Relaxed structures: F-43m ScPtSb(110) on Pm-3m SrTiO3(110)

3 cells of ScPtSb(110) on 4 of SrTiO3(110), with [1-1-2] along [001]; the film is strained by +0.5% and +0.5% in the plane and −0.3% along its normal. The learned potential PET-MAD placed the film on the substrate, for up to three pairs of terminations. DFT then relaxed up to 6 Å on each side of the interface, with the rest of the substrate held and the rest of the film rigid, and the same atoms of each slab alone.

The interface (84 O, 30 Pt, 30 Sb, 30 Sc, 28 Sr and 28 Ti atoms), relaxed in r2SCAN+rVV10:
230
Lattice="7.804 0 0 0 11.0365 0 0 0 53.76" pbc="T T F"
O 1.954 4.438 6.524
O 5.856 4.438 6.524
O 1.954 9.956 6.524
O 5.856 9.956 6.524
O 0.002 2.602 7.43
O 3.904 2.602 7.43
O 0.002 8.12 7.43
O 3.904 8.12 7.43
Sr 0.002 0.075 7.606
Sr 3.904 0.075 7.606
Ti 1.952 3.034 7.553
Ti 5.854 3.034 7.553
Sr 0.002 5.593 7.606
Sr 3.904 5.593 7.606
Ti 1.952 8.552 7.553
Ti 5.854 8.552 7.553
O 1.952 1.203 8.843
O 5.854 1.203 8.843
O 1.952 6.721 8.843
O 5.854 6.721 8.843
O 1.951 3.964 9.103
O 5.853 3.964 9.103
O 1.951 9.482 9.103
O 5.853 9.482 9.103
Ti 1.953 0.065 10.33
Ti 5.855 0.065 10.33
O 0 5.502 10.338
O 3.902 5.502 10.338
Ti 1.953 5.583 10.33
Ti 5.855 5.583 10.33
O 0 11.02 10.338
O 3.902 11.02 10.338
Sr 0.001 2.793 10.376
Sr 3.903 2.793 10.376
Sr 0.001 8.312 10.376
Sr 3.903 8.312 10.376
O 1.951 1.38 11.723
O 5.853 1.38 11.723
O 1.951 4.139 11.723
O 5.853 4.139 11.723
O 1.951 6.898 11.723
O 5.853 6.898 11.723
O 1.951 9.657 11.723
O 5.853 9.657 11.723
Sr 0 0 13.102
Sr 3.902 0 13.102
O 0 2.759 13.102
Ti 1.951 2.759 13.102
O 3.902 2.759 13.102
Ti 5.853 2.759 13.102
Sr 0 5.518 13.102
Sr 3.902 5.518 13.102
O 0 8.277 13.102
Ti 1.951 8.277 13.102
O 3.902 8.277 13.102
Ti 5.853 8.277 13.102
O 1.951 1.38 14.482
O 5.853 1.38 14.482
O 1.951 4.139 14.482
O 5.853 4.139 14.482
O 1.951 6.898 14.482
O 5.853 6.898 14.482
O 1.951 9.657 14.482
O 5.853 9.657 14.482
O 0 0 15.862
Ti 1.951 0 15.862
O 3.902 0 15.862
Ti 5.853 0 15.862
Sr 0 2.759 15.862
Sr 3.902 2.759 15.862
O 0 5.518 15.862
Ti 1.951 5.518 15.862
O 3.902 5.518 15.862
Ti 5.853 5.518 15.862
Sr 0 8.277 15.862
Sr 3.902 8.277 15.862
O 1.951 1.38 17.241
O 5.853 1.38 17.241
O 1.951 4.139 17.241
O 5.853 4.139 17.241
O 1.951 6.898 17.241
O 5.853 6.898 17.241
O 1.951 9.657 17.241
O 5.853 9.657 17.241
Sr 0 0 18.621
Sr 3.902 0 18.621
O 0 2.759 18.621
Ti 1.951 2.759 18.621
O 3.902 2.759 18.621
Ti 5.853 2.759 18.621
Sr 0 5.518 18.621
Sr 3.902 5.518 18.621
O 0 8.277 18.621
Ti 1.951 8.277 18.621
O 3.902 8.277 18.621
Ti 5.853 8.277 18.621
O 1.931 1.336 19.965
O 5.857 4.199 19.952
O 1.982 9.629 20.04
O 5.832 9.669 20.041
O 5.863 1.428 20.104
O 1.963 4.096 20.095
O 1.951 6.895 20.059
O 5.866 6.942 20.073
Ti 1.944 0.019 21.303
Ti 5.86 5.492 21.308
Sr 7.801 8.271 21.328
O 3.897 0.045 21.421
Sr 7.802 2.743 21.36
Sr 3.887 2.754 21.366
O 0.01 5.513 21.411
Ti 1.961 5.509 21.408
O 3.92 5.533 21.413
Sr 3.9 8.287 21.365
O 0.004 10.966 21.395
Ti 5.83 11.034 21.414
O 5.869 4.015 22.63
O 1.922 1.449 22.663
O 1.981 9.708 22.818
O 1.978 4.217 22.945
O 5.887 6.774 22.906
O 1.97 6.885 22.892
O 5.757 9.607 22.853
O 5.96 1.268 22.952
O 3.951 2.676 24.013
Sr 0.043 5.449 24.018
Sr 3.925 5.496 24.038
Sr -0.001 10.986 23.99
Sr 3.817 0.053 24.131
Ti 1.922 2.61 24.131
Ti 5.828 2.866 24.089
Ti 5.878 8.153 24.104
O 7.779 8.336 24.087
Ti 1.908 8.4 24.084
O 0.042 2.831 24.199
O 3.899 8.193 24.205
O 5.939 4.403 25.239
O 1.754 1.127 25.286
O 2.328 9.433 25.579
O 5.553 7.21 25.774
Sc 3.875 8.429 26.441
Sb 5.954 10.613 26.832
Sc 5.844 5.494 26.88
Sc 0.775 1.411 26.989
Pt 5.853 2.26 27.035
Sb 3.28 3.337 26.985
Sb 0.731 6.999 27.073
Pt 3.151 5.962 27.247
Pt 0.617 9.707 27.202
Sc 4.584 1.435 29.137
Pt 4.618 9.726 29.133
Sb 7.163 3.299 29.155
Sc 7.182 8.808 29.224
Sb 2.052 10.623 29.209
Pt 1.98 2.345 29.251
Sc 1.91 5.076 29.316
Pt 7.148 6.033 29.303
Sb 4.58 7.014 29.269
Sc 0.676 1.445 31.426
Pt 5.886 2.359 31.429
Sc 3.293 8.831 31.413
Sb 5.888 10.65 31.418
Sb 3.299 3.285 31.454
Sc 5.874 5.109 31.453
Pt 3.284 6.06 31.475
Sb 0.692 6.989 31.473
Pt 0.697 9.74 31.455
Sc 4.585 1.451 33.669
Pt 1.985 2.371 33.67
Sb 7.196 3.297 33.668
Sc 1.984 5.13 33.669
Pt 7.188 6.05 33.67
Sb 4.595 6.975 33.668
Sc 7.187 8.809 33.669
Pt 4.587 9.729 33.67
Sb 1.993 10.654 33.668
Sc 0.684 1.451 35.902
Pt 5.887 2.371 35.903
Sb 3.294 3.297 35.901
Sc 5.886 5.13 35.902
Pt 3.286 6.05 35.903
Sb 0.693 6.975 35.901
Sc 3.285 8.809 35.902
Pt 0.685 9.729 35.903
Sb 5.896 10.654 35.901
Sc 4.585 1.451 38.136
Pt 1.985 2.371 38.137
Sb 7.196 3.297 38.135
Sc 1.984 5.13 38.136
Pt 7.188 6.05 38.137
Sb 4.595 6.975 38.135
Sc 7.187 8.809 38.136
Pt 4.587 9.729 38.137
Sb 1.993 10.654 38.135
Sc 0.684 1.451 40.369
Pt 5.887 2.371 40.37
Sb 3.294 3.297 40.369
Sc 5.886 5.13 40.369
Pt 3.286 6.05 40.37
Sb 0.693 6.975 40.369
Sc 3.285 8.809 40.369
Pt 0.685 9.729 40.37
Sb 5.896 10.654 40.369
Sc 4.585 1.451 42.603
Pt 1.985 2.371 42.604
Sb 7.196 3.297 42.602
Sc 1.984 5.13 42.603
Pt 7.188 6.05 42.604
Sb 4.595 6.975 42.602
Sc 7.187 8.809 42.603
Pt 4.587 9.729 42.604
Sb 1.993 10.654 42.602
Pt 5.875 2.363 44.83
Sb 3.307 3.304 44.822
Pt 3.274 6.042 44.83
Sb 0.705 6.982 44.822
Pt 0.672 9.721 44.83
Sb 5.908 10.661 44.822
Sc 0.667 1.437 44.851
Sc 5.87 5.116 44.851
Sc 3.268 8.794 44.851
Pt 1.922 2.324 46.881
Pt 7.124 6.002 46.881
Pt 4.523 9.681 46.881
Sc 4.521 1.4 46.966
Sc 1.92 5.079 46.966
Sc 7.122 8.758 46.966
Sb 7.116 3.237 47.247
Sb 4.515 6.916 47.247
Sb 1.914 10.595 47.247

The strained slab of F-43m ScPtSb(110) alone (30 Pt, 30 Sb and 30 Sc atoms), relaxed in r2SCAN+rVV10:
90
Lattice="7.804 0 0 0 11.0365 0 0 0 33.6" pbc="T T F"
Sb 3.203 3.2 6.591
Sb 0.602 6.879 6.591
Sb 5.804 10.558 6.591
Sc 0.618 1.37 6.86
Sc 5.82 5.049 6.86
Sc 3.219 8.728 6.86
Pt 5.855 2.316 6.965
Pt 3.254 5.995 6.965
Pt 0.652 9.674 6.965
Sc 4.578 1.412 8.967
Pt 1.958 2.315 9.015
Sb 7.222 3.28 9.002
Sc 1.977 5.091 8.967
Pt 7.161 5.994 9.015
Sb 4.62 6.959 9.002
Sc 7.179 8.77 8.967
Pt 4.559 9.673 9.015
Sb 2.019 10.638 9.002
Sc 0.683 1.416 11.225
Pt 5.901 2.346 11.221
Sb 3.299 3.266 11.212
Sc 5.886 5.095 11.225
Pt 3.3 6.025 11.221
Sb 0.697 6.945 11.212
Sc 3.285 8.774 11.225
Pt 0.699 9.704 11.221
Sb 5.9 10.624 11.212
Sc 4.598 1.425 13.444
Pt 1.998 2.345 13.445
Sb 7.209 3.27 13.443
Sc 1.997 5.104 13.444
Pt 7.201 6.024 13.445
Sb 4.608 6.949 13.443
Sc 7.2 8.782 13.444
Pt 4.6 9.703 13.445
Sb 2.006 10.628 13.443
Sc 0.697 1.425 15.678
Pt 5.9 2.345 15.679
Sb 3.307 3.27 15.677
Sc 5.899 5.104 15.678
Pt 3.299 6.024 15.679
Sb 0.706 6.949 15.677
Sc 3.298 8.782 15.678
Pt 0.698 9.703 15.679
Sb 5.908 10.628 15.677
Sc 4.598 1.425 17.911
Pt 1.998 2.345 17.912
Sb 7.209 3.27 17.91
Sc 1.997 5.104 17.911
Pt 7.201 6.024 17.912
Sb 4.608 6.949 17.91
Sc 7.2 8.782 17.911
Pt 4.6 9.703 17.912
Sb 2.006 10.628 17.91
Sc 0.697 1.425 20.145
Pt 5.9 2.345 20.146
Sb 3.307 3.27 20.144
Sc 5.899 5.104 20.145
Pt 3.299 6.024 20.146
Sb 0.706 6.949 20.144
Sc 3.298 8.782 20.145
Pt 0.698 9.703 20.146
Sb 5.908 10.628 20.144
Sc 4.598 1.425 22.378
Pt 1.998 2.345 22.379
Sb 7.209 3.27 22.378
Sc 1.997 5.104 22.378
Pt 7.201 6.024 22.379
Sb 4.608 6.949 22.378
Sc 7.2 8.782 22.378
Pt 4.6 9.703 22.379
Sb 2.006 10.628 22.378
Sc 0.68 1.411 24.626
Pt 5.888 2.337 24.605
Sb 3.32 3.277 24.597
Sc 5.883 5.089 24.626
Pt 3.287 6.016 24.605
Sb 0.718 6.956 24.597
Sc 3.281 8.768 24.626
Pt 0.685 9.694 24.605
Sb 5.921 10.635 24.597
Sc 4.534 1.374 26.741
Pt 1.935 2.297 26.657
Sc 1.933 5.053 26.741
Pt 7.137 5.976 26.657
Sc 7.135 8.732 26.741
Pt 4.536 9.655 26.657
Sb 7.129 3.211 27.023
Sb 4.528 6.89 27.023
Sb 1.927 10.569 27.023
